Relaxed surfaces of Ti2ZnN (C2/m)

Miller indices refer to the conventional cell with roughly a = 5.1 Å, b = 3.0 Å, c = 13.4 Å, beta = 92.4°. A slab's termination, or an adsorbate's site, needn't be the most stable one. Unless it was free, the lattice is the bulk crystal's, which may come from another functional.

A (001) slab (2 N, 4 Ti and 2 Zn atoms), relaxed in r2SCAN:
8
Lattice="2.9731 0 0 1.4568 2.5917 0 0 0 26.1007" pbc="T T F"
Zn 2.662 1.557 7.389
Ti 1.173 0.686 9.501
N 4.127 2.415 10.654
Ti 2.654 1.553 11.834
Ti 0.794 0.465 14.266
N 3.751 2.195 15.447
Ti 2.276 1.331 16.6
Zn 0.787 0.46 18.712
